Relaxed structures from a DFT study of interstitial Ni at the threading screw (c-type) dislocation in GaN (P63mc)

They can include metastable forms and reference structures, such as a clean host or a free molecule. Learned potentials proposed many of the starting structures, and made any amorphous part.

The defect in the dipole's cell (Ga336N336Ni, charge +2), relaxed in r2SCAN:
673
Lattice="17.5781 -19.2567 2.5678 20.6375 19.2567 -2.5087 0 0 10.3674" pbc="T T T"
N 16.969 10.533 -1.355
N 15.385 13.297 -1.419
N 20.144 10.548 -1.252
N 23.316 10.562 -1.304
N 24.9 13.329 -1.289
N 18.555 13.306 -1.204
N 21.728 13.321 -1.166
N 20.13 16.079 -0.955
N 23.301 16.091 -0.989
Ga 13.752 8.699 -0.932
Ga 26.519 8.732 -0.875
Ga 15.348 11.448 -0.821
Ga 15.347 5.953 -0.669
Ga 24.914 5.992 -0.668
Ga 16.943 8.702 -0.696
Ga 23.326 8.728 -0.665
Ga 24.924 11.476 -0.728
Ga 20.136 8.714 -0.605
Ga 18.54 11.452 -0.632
Ga 21.732 11.467 -0.601
Ga 16.943 14.196 -0.594
Ga 18.54 5.964 -0.518
Ga 21.729 5.978 -0.515
Ga 20.133 14.206 -0.469
Ga 23.323 14.218 -0.509
Ga 16.953 3.216 -0.336
Ga 20.138 3.225 -0.286
Ga 23.315 3.242 -0.347
Ga 18.534 16.949 -0.253
N 4.256 3.235 -0.239
Ga 21.713 16.96 -0.224
Ga 12.212 0.477 -0.001
Ga 15.386 0.471 -0.021
Ga 18.562 0.471 -0.007
Ga 21.729 0.481 0
N 7.499 3.224 0.072
N 32.776 3.224 0.091
Ga 2.635 2.286 0.242
N 9.307 0.323 0.279
Ga 23.369 -2.27 0.365
Ga 5.829 2.282 0.368
Ga 34.444 2.259 0.423
Ga 13.83 -2.283 0.47
N 9.05 5.949 0.503
N 31.224 5.977 0.529
Ga 26.548 -2.253 0.594
Ni 30.346 0.214 0.737
N 10.618 8.703 0.684
Ga 24.969 -5.028 0.762
N 8.958 -3.15 0.778
N 10.73 3.215 0.816
N 29.503 3.281 0.755
N 29.655 8.741 0.76
N 7.433 -5.925 0.926
Ga 12.248 -5.033 0.903
Ga 10.652 -2.27 0.907
Ga 9.049 2.396 0.878
Ga 7.393 5.035 0.879
Ga 32.884 5.059 0.905
Ga 31.212 2.475 0.957
N 12.22 5.945 0.966
N 28.033 6.001 0.959
N 13.791 8.698 1.024
N 31.385 -3.171 1.1
Ga 8.984 7.783 1.144
N 26.475 8.748 1.08
N 15.388 11.444 1.131
Ga 10.652 -7.772 1.151
Ga 28.138 -5.032 1.158
N 24.897 11.504 1.226
N 5.82 -3.165 1.322
N 15.371 5.923 1.288
N 24.883 5.974 1.286
N 16.962 8.689 1.257
N 20.136 8.706 1.348
N 23.307 8.729 1.288
N 18.555 11.46 1.321
Ga 29.738 -7.797 1.422
Ga 9.066 -4.993 1.365
N 13.797 3.144 1.429
N 26.433 3.216 1.351
Ga 10.581 5.038 1.39
Ga 29.674 5.105 1.386
N 18.547 5.935 1.436
N 21.72 5.952 1.439
N 21.725 11.482 1.351
N 16.982 14.215 1.357
N 23.31 14.254 1.445
Ga 7.478 -7.771 1.508
N 34.538 -3.181 1.494
Ga 29.708 -2.283 1.473
Ga 12.163 7.792 1.525
N 20.141 14.235 1.484
Ga 31.331 -5.048 1.644
N 16.965 3.168 1.62
N 23.305 3.193 1.609
Ga 28.101 7.835 1.571
Ga 13.756 10.537 1.626
N 7.179 -0.379 1.691
N 27.962 0.406 1.732
N 20.139 3.182 1.669
Ga 26.518 10.579 1.726
N 18.557 16.992 1.7
N 21.719 17.002 1.73
Ga 5.876 -5.036 1.79
N 4.178 -0.395 1.814
N 33.005 -0.378 1.845
Ga 26.5 5.09 1.839
Ga 15.347 7.786 1.826
Ga 15.367 13.258 1.812
Ga 7.402 -2.274 1.896
N 1.048 -0.412 1.857
N 36.123 -0.414 1.915
N 15.4 0.401 1.936
N 18.57 0.42 1.949
N 24.899 0.423 1.932
Ga 28.039 2.365 1.887
Ga 13.754 5.037 1.861
Ga 24.919 7.826 1.857
Ga 16.95 10.528 1.875
Ga 23.33 10.564 1.927
Ga 24.927 13.321 1.94
N 29.2 -0.207 2.037
N 12.24 0.32 1.962
N 21.74 0.428 1.956
Ga 12.223 2.254 2.047
Ga 18.542 7.792 1.987
Ga 21.733 7.808 1.998
Ga 20.14 10.544 1.979
Ga 18.548 13.278 2.024
Ga 32.931 -2.299 2.124
Ga 16.948 5.045 2.087
Ga 23.322 5.068 2.085
Ga 21.735 13.3 2.064
Ga 4.251 -2.285 2.196
N 20.195 -2.327 2.248
N 2.629 2.349 2.198
Ga 20.137 5.054 2.155
Ga 23.323 16.054 2.24
N 15.385 -16.034 2.338
N 18.612 -16.024 2.264
N 17.005 -2.334 2.267
N 23.393 -2.326 2.324
Ga 8.784 0.361 2.309
Ga 15.379 2.295 2.308
Ga 24.895 2.322 2.28
N 5.816 2.371 2.317
Ga 20.135 16.036 2.273
N 13.826 -2.348 2.423
Ga 18.554 2.302 2.387
Ga 21.73 2.311 2.387
N 34.453 2.358 2.387
N 17.002 -13.291 2.52
N 20.215 -13.288 2.518
N 18.607 -5.071 2.476
N 21.803 -5.068 2.52
N 18.609 -10.55 2.611
N 17.009 -7.81 2.63
N 20.209 -7.81 2.611
N 15.411 -5.074 2.578
N 26.612 -2.343 2.568
Ga 2.615 0.46 2.599
Ga 5.713 0.47 2.604
N 13.797 -13.281 2.689
N 23.428 -13.295 2.695
N 21.815 -10.551 2.682
N 15.406 -10.546 2.698
N 23.409 -7.808 2.743
N 24.999 -5.062 2.717
Ga 13.85 -0.452 2.744
Ga 16.995 -0.452 2.689
Ga 20.159 -0.447 2.69
Ga 23.316 -0.437 2.713
Ga 34.578 0.446 2.7
Ga 37.694 0.453 2.675
Ga 31.627 0.681 2.743
Ga 17.017 -16.976 2.817
N 13.809 -7.806 2.802
Ga 26.431 -0.447 2.752
N 8.982 2.228 2.849
N 7.434 5.039 2.832
N 25.015 -10.555 2.909
N 12.201 -10.531 2.933
N 12.222 -5.072 2.857
N 10.665 -2.36 2.877
N 31.272 2.574 2.883
N 32.876 5.138 2.859
N 26.599 -7.802 3.019
Ga 18.606 -3.203 2.967
Ga 21.785 -3.197 2.999
Ga 4.207 3.211 2.987
Ga 18.61 -14.221 3.072
N 10.609 -7.763 3.108
N 28.196 -5.055 3.115
Ga 15.438 -3.207 3.057
Ga 10.807 -0.497 3.082
N 9.032 7.762 3.101
Ga 15.423 -14.225 3.154
Ga 21.795 -14.222 3.154
Ga 17.018 -11.469 3.25
Ga 20.202 -11.467 3.243
Ga 17.023 -5.959 3.199
Ga 20.201 -5.956 3.173
Ga 24.972 -3.186 3.164
Ga 15.431 -8.711 3.348
Ga 18.612 -8.713 3.256
Ga 21.793 -8.711 3.317
Ga 23.379 -5.952 3.295
N 9.012 -4.975 3.327
Ga 12.294 -3.225 3.346
Ga 7.378 3.166 3.291
Ga 32.96 3.295 3.341
N 29.63 5.082 3.336
Ga 13.835 -11.454 3.412
Ga 23.383 -11.469 3.401
N 29.783 -7.798 3.379
Ga 13.849 -5.964 3.382
N 29.914 -2.428 3.411
N 10.63 4.972 3.353
Ga 24.971 -8.714 3.526
N 7.434 -7.746 3.465
N 12.205 7.754 3.483
N 28.064 7.816 3.527
Ga 12.24 -8.695 3.584
Ga 26.55 -5.955 3.581
N 31.408 -5.076 3.595
N 13.792 10.527 3.581
Ga 10.652 -11.446 3.716
Ga 10.653 -5.928 3.731
N 5.847 -4.974 3.748
Ga 28.174 -3.219 3.658
Ga 8.981 5.927 3.729
N 26.486 10.573 3.68
N 27.988 2.296 3.824
N 13.798 4.99 3.818
N 26.463 5.057 3.794
Ga 31.299 5.976 3.754
N 15.378 7.764 3.781
N 24.895 7.809 3.811
N 16.968 10.533 3.828
N 15.383 13.296 3.764
Ga 9.063 -8.684 3.917
Ga 28.149 -8.713 3.851
N 7.428 -2.157 3.857
Ga 29.655 3.259 3.947
N 18.554 7.778 3.939
Ga 10.572 8.698 3.912
N 20.143 10.548 3.931
N 23.314 10.564 3.881
N 24.897 13.332 3.895
Ga 29.746 -5.968 4.001
Ga 9.067 -3.159 3.991
Ga 29.757 -0.64 4.045
N 12.251 2.189 3.995
Ga 10.605 3.168 4.04
N 16.967 5.012 4.041
N 23.305 5.04 4.038
N 21.726 7.793 3.95
Ga 29.702 8.733 3.987
N 18.556 13.303 3.977
N 21.726 13.322 4.018
N 33.003 -2.284 4.066
N 20.139 5.026 4.108
Ga 7.477 -5.925 4.153
N 4.257 -2.231 4.151
N 24.877 2.285 4.232
Ga 12.162 5.942 4.194
Ga 28.099 5.999 4.196
N 20.125 16.08 4.229
N 23.297 16.093 4.195
Ga 31.387 -3.292 4.338
N 15.384 2.248 4.262
N 18.556 2.264 4.34
N 21.725 2.274 4.34
Ga 13.753 8.7 4.252
Ga 26.514 8.74 4.311
Ga 15.348 11.448 4.362
Ga 5.892 -3.177 4.55
N 5.843 0.537 4.533
Ga 15.349 5.954 4.516
Ga 24.912 5.996 4.518
Ga 16.943 8.702 4.487
Ga 23.325 8.73 4.519
Ga 24.922 11.479 4.456
N 16.966 -0.489 4.644
N 20.148 -0.484 4.644
N 31.34 0.37 4.611
N 2.651 0.502 4.551
N 34.521 0.486 4.648
N 37.687 0.493 4.629
Ga 26.495 3.269 4.583
Ga 20.135 8.714 4.579
Ga 18.54 11.451 4.551
Ga 21.731 11.468 4.583
Ga 16.944 14.191 4.587
Ga 34.54 -3.249 4.718
N 13.758 -0.499 4.699
N 23.305 -0.481 4.667
N 26.399 -0.476 4.698
Ga 13.758 3.211 4.657
Ga 18.541 5.964 4.666
Ga 21.728 5.979 4.67
Ga 20.132 14.206 4.715
Ga 23.321 14.22 4.675
N 17.018 -16.915 4.774
Ga 16.955 3.216 4.848
Ga 23.316 3.246 4.838
N 18.59 -3.226 4.922
Ga 7.478 -0.405 4.934
Ga 27.997 0.534 4.885
N 4.252 3.239 4.944
Ga 20.139 3.226 4.899
Ga 18.527 16.945 4.933
N 18.612 -14.174 5.026
N 15.382 -3.227 5.013
N 21.794 -3.226 4.955
N 10.425 -0.349 5.038
Ga 21.709 16.961 4.96
N 15.414 -14.172 5.11
N 21.808 -14.172 5.107
N 20.206 -5.966 5.127
N 25.002 -3.226 5.124
Ga 1.066 -0.466 5.089
Ga 4.253 -0.454 5.054
Ga 32.939 -0.543 5.052
N 17.01 -11.438 5.203
N 20.211 -11.441 5.196
N 18.608 -8.703 5.209
N 17 -5.962 5.152
Ga 36.109 -0.485 5.15
Ga 12.195 0.486 5.205
Ga 15.38 0.473 5.167
Ga 18.559 0.472 5.178
Ga 21.725 0.482 5.187
Ga 24.862 0.516 5.168
N 15.406 -8.694 5.301
N 21.812 -8.71 5.27
N 13.791 -5.955 5.337
N 23.411 -5.97 5.251
N 12.154 -3.197 5.308
N 7.492 3.226 5.255
N 32.864 3.245 5.285
N 23.414 -11.46 5.354
N 13.815 -11.417 5.366
N 9.239 0.42 5.404
Ga 2.636 2.287 5.427
Ga 18.614 -16.047 5.491
N 12.199 -8.691 5.539
N 25.011 -8.725 5.481
N 26.609 -5.968 5.538
Ga 17.001 -2.282 5.497
Ga 20.185 -2.28 5.476
Ga 23.367 -2.269 5.548
Ga 15.441 -16.05 5.558
N 28.236 -3.189 5.613
Ga 5.821 2.287 5.555
Ga 34.494 2.255 5.616
Ga 17.025 -13.295 5.75
Ga 20.201 -13.295 5.747
N 10.611 -11.443 5.671
N 10.587 -5.929 5.689
Ga 18.607 -5.034 5.706
Ga 21.79 -5.033 5.749
Ga 13.819 -2.28 5.653
N 9.052 5.944 5.687
N 31.246 5.969 5.713
Ga 18.612 -10.542 5.841
N 28.197 -8.731 5.808
Ga 20.203 -7.789 5.841
Ga 15.424 -5.034 5.809
Ga 26.546 -2.26 5.768
Ga 13.864 -13.261 5.921
Ga 23.382 -13.31 5.921
Ga 15.437 -10.53 5.929
Ga 21.795 -10.547 5.911
N 9.02 -8.69 5.872
Ga 17.021 -7.785 5.861
Ga 24.968 -5.029 5.947
Ga 31.292 2.346 5.924
N 29.598 3.224 5.895
N 10.618 8.696 5.867
N 29.661 8.732 5.943
Ga 13.835 -7.784 6.031
Ga 23.385 -7.792 5.973
N 29.792 -5.959 5.958
N 8.942 -3.143 5.965
N 10.735 3.213 6.013
Ga 24.977 -10.558 6.137
N 7.429 -5.921 6.108
Ga 12.241 -5.023 6.087
Ga 10.631 -2.264 6.121
Ga 9.041 2.396 6.072
Ga 7.391 5.036 6.062
Ga 32.9 5.052 6.106
N 12.221 5.943 6.15
Ga 12.245 -10.529 6.162
Ga 26.561 -7.795 6.245
N 28.07 5.97 6.151
N 13.793 8.692 6.207
Ga 10.651 -7.766 6.336
Ga 28.139 -5.03 6.332
N 31.383 -3.173 6.273
Ga 8.984 7.779 6.327
N 26.486 8.733 6.266
N 15.393 11.431 6.315
N 16.965 8.682 6.441
N 24.901 11.496 6.411
N 5.815 -3.164 6.507
N 26.506 3.17 6.542
N 15.372 5.918 6.472
N 24.904 5.954 6.472
N 20.141 8.7 6.532
N 23.315 8.719 6.473
N 18.561 11.45 6.504
N 21.729 11.477 6.535
N 16.994 14.191 6.539
Ga 29.739 -7.797 6.606
Ga 9.061 -4.99 6.551
Ga 29.705 -2.28 6.64
N 13.797 3.136 6.618
Ga 10.584 5.036 6.58
Ga 29.715 5.045 6.555
N 18.551 5.931 6.621
N 21.73 5.944 6.624
N 23.313 14.251 6.629
Ga 7.476 -7.767 6.692
N 34.539 -3.189 6.671
Ga 12.164 7.788 6.71
N 20.146 14.231 6.668
Ga 31.329 -5.045 6.829
N 16.969 3.165 6.805
N 23.331 3.182 6.794
Ga 28.114 7.814 6.753
Ga 13.758 10.53 6.81
N 7.166 -0.377 6.869
N 28.218 0.364 6.856
N 20.15 3.178 6.854
Ga 26.522 10.568 6.909
N 18.562 16.986 6.887
N 21.723 17.001 6.913
Ga 5.874 -5.033 6.974
N 1.033 -0.411 7.043
N 4.171 -0.392 7.004
N 32.915 -0.409 7.002
Ga 28.143 2.303 7.047
Ga 13.754 5.031 7.045
Ga 26.528 5.06 7.017
Ga 15.348 7.782 7.01
Ga 24.929 7.812 7.04
Ga 15.375 13.244 6.995
Ga 7.394 -2.26 7.085
N 36.083 -0.419 7.106
N 15.402 0.395 7.122
N 18.578 0.418 7.133
N 21.762 0.424 7.143
N 24.957 0.412 7.125
Ga 16.954 10.521 7.059
Ga 23.334 10.557 7.111
Ga 24.928 13.314 7.123
N 29.497 -0.324 7.175
N 12.231 0.291 7.152
Ga 12.229 2.228 7.239
Ga 18.545 7.788 7.171
Ga 21.738 7.802 7.182
Ga 20.145 10.538 7.163
Ga 18.558 13.266 7.209
Ga 21.739 13.296 7.248
Ga 32.925 -2.328 7.295
Ga 16.95 5.042 7.272
Ga 20.143 5.05 7.339
Ga 23.334 5.059 7.269
N 18.618 -16.022 7.447
Ga 4.248 -2.283 7.38
N 20.199 -2.327 7.432
N 2.623 2.35 7.383
Ga 23.326 16.052 7.423
N 15.41 -16.026 7.516
N 17.009 -2.336 7.451
N 23.399 -2.328 7.506
Ga 8.802 0.348 7.501
Ga 15.382 2.289 7.493
Ga 24.933 2.314 7.463
N 5.807 2.372 7.505
Ga 20.141 16.033 7.457
N 13.83 -2.361 7.604
Ga 18.561 2.3 7.571
Ga 21.745 2.308 7.571
N 34.447 2.333 7.575
N 17.008 -13.288 7.704
N 20.216 -13.286 7.701
N 18.608 -5.071 7.66
N 21.803 -5.067 7.703
N 26.625 -2.361 7.742
N 18.61 -10.549 7.795
N 17.011 -7.81 7.814
N 20.21 -7.81 7.794
N 15.415 -5.078 7.762
Ga 2.606 0.461 7.782
Ga 5.718 0.47 7.787
Ga 31.369 0.457 7.758
N 13.808 -13.276 7.877
N 23.427 -13.295 7.876
N 21.815 -10.551 7.865
N 15.41 -10.546 7.883
N 23.408 -7.809 7.927
N 24.997 -5.063 7.902
Ga 13.842 -0.462 7.924
Ga 16.999 -0.454 7.872
Ga 20.171 -0.448 7.874
Ga 23.349 -0.44 7.897
Ga 26.54 -0.448 7.892
Ga 34.501 0.429 7.867
Ga 37.668 0.45 7.856
N 31.241 2.35 7.912
Ga 17.029 -16.975 8.002
N 13.813 -7.813 7.984
N 12.231 -5.091 8.039
N 8.964 2.263 8.037
N 7.423 5.055 8.016
N 25.013 -10.562 8.092
N 12.205 -10.534 8.118
N 10.681 -2.423 8.077
N 32.849 5.058 8.058
N 26.591 -7.823 8.2
Ga 15.442 -3.21 8.24
Ga 18.609 -3.203 8.151
Ga 21.789 -3.196 8.183
Ga 4.201 3.212 8.171
Ga 15.431 -14.224 8.34
Ga 18.613 -14.22 8.257
Ga 21.793 -14.22 8.338
N 10.611 -7.771 8.292
N 28.174 -5.118 8.288
Ga 24.975 -3.182 8.347
Ga 10.716 -0.54 8.276
N 9.03 7.764 8.285
Ga 17.021 -11.468 8.434
Ga 20.202 -11.466 8.427
Ga 18.613 -8.712 8.44
Ga 17.026 -5.96 8.383
Ga 20.201 -5.955 8.357
Ga 15.434 -8.714 8.533
Ga 21.792 -8.711 8.5
Ga 23.377 -5.952 8.479
N 9.011 -4.995 8.51
Ga 12.308 -3.245 8.538
Ga 7.373 3.181 8.465
Ga 32.869 3.174 8.481
N 10.627 4.974 8.539
N 29.643 5.013 8.517
Ga 13.839 -11.455 8.599
Ga 23.381 -11.472 8.584
N 7.435 -7.755 8.649
N 29.783 -7.812 8.563
Ga 13.855 -5.974 8.565
N 29.863 -2.613 8.565
Ga 24.964 -8.724 8.71
N 12.204 7.753 8.667
N 28.071 7.796 8.708
Ga 12.243 -8.7 8.767
Ga 26.532 -5.984 8.766
N 31.417 -5.105 8.78
Ga 28.128 -3.307 8.847
N 13.791 10.527 8.766
Ga 10.656 -11.456 8.898
Ga 10.658 -5.937 8.913
N 5.847 -4.983 8.931
Ga 8.977 5.93 8.911
Ga 31.293 5.948 8.936
N 26.49 10.566 8.863
Ga 28.147 -8.721 9.035
N 7.433 -2.181 9.043
N 27.98 2.256 9.012
N 13.795 4.988 9.002
N 26.465 5.042 8.971
N 15.377 7.764 8.965
N 24.898 7.803 8.993
Ga 9.065 -8.692 9.1
Ga 29.63 -0.846 9.107
N 18.554 7.778 9.123
N 21.727 7.792 9.134
Ga 10.572 8.698 9.095
Ga 29.747 -5.984 9.183
Ga 9.078 -3.18 9.164
N 33.028 -2.346 9.236
N 12.238 2.181 9.185
Ga 10.566 3.15 9.185
Ga 29.657 3.194 9.15
N 16.966 5.012 9.225
N 23.306 5.036 9.221
Ga 29.703 8.723 9.171
Ga 7.477 -5.935 9.337
N 4.261 -2.235 9.334
N 20.139 5.025 9.292
N 15.381 2.248 9.446
N 24.874 2.277 9.413
Ga 12.158 5.939 9.377
Ga 28.104 5.976 9.372
Ga 31.391 -3.32 9.527
N 18.555 2.264 9.524
N 21.724 2.272 9.523
N 31.354 0.008 9.593
Ga 5.892 -3.187 9.73
N 2.659 0.501 9.734
N 5.873 0.524 9.724
N 16.971 -0.491 9.827
N 20.151 -0.485 9.826
N 23.31 -0.485 9.848
N 34.52 0.48 9.82
N 37.691 0.493 9.808
Ga 13.751 3.209 9.836
Ga 26.488 3.265 9.763
Ga 34.557 -3.28 9.903
N 13.774 -0.507 9.881
N 26.419 -0.486 9.852
N 17.008 -16.918 9.959
N 18.592 -3.228 10.105
N 21.795 -3.227 10.139
Ga 7.513 -0.438 10.097
Ga 27.993 0.557 10.075
N 18.606 -14.177 10.211
N 15.389 -3.232 10.197
Ga 32.994 -0.595 10.221
Ga 4.263 -0.457 10.233
N 15.407 -14.187 10.294
N 21.803 -14.171 10.292
N 17.001 -5.968 10.337
N 20.206 -5.967 10.311
N 25.007 -3.221 10.309
Ga 1.071 -0.465 10.27
Ga 36.115 -0.482 10.325
N 10.498 -0.429 10.263
Ga 24.874 0.506 10.338
N 17.006 -11.445 10.387
N 20.208 -11.441 10.38
N 18.607 -8.706 10.393
N 23.411 -5.969 10.435
N 23.41 -11.455 10.538
N 15.403 -8.706 10.487
N 21.811 -8.709 10.454
N 13.796 -5.966 10.522
N 12.177 -3.216 10.5
N 13.804 -11.446 10.552
Ga 15.422 -16.065 10.747
Ga 18.605 -16.05 10.676
N 12.199 -8.703 10.724
N 25.01 -8.725 10.666
N 26.607 -5.97 10.725
Ga 17.005 -2.284 10.68
Ga 20.186 -2.281 10.66
N 28.224 -3.198 10.813
Ga 17.016 -13.302 10.933
Ga 20.196 -13.296 10.931
N 10.609 -11.467 10.855
N 10.592 -5.936 10.872
Ga 18.607 -5.036 10.89
Ga 21.79 -5.034 10.933
Ga 18.608 -10.545 11.025
N 28.195 -8.731 10.992
Ga 17.019 -7.791 11.045
Ga 20.201 -7.79 11.025
Ga 15.426 -5.039 10.992
Ga 13.84 -13.302 11.101
Ga 23.376 -13.303 11.105
Ga 15.427 -10.545 11.112
Ga 21.792 -10.545 11.095
N 9.021 -8.699 11.056
N 29.79 -5.959 11.142
Ga 13.835 -7.792 11.216
Ga 23.384 -7.791 11.157
Ga 24.975 -10.557 11.322
Ga 12.241 -10.543 11.345
Ga 26.56 -7.795 11.431
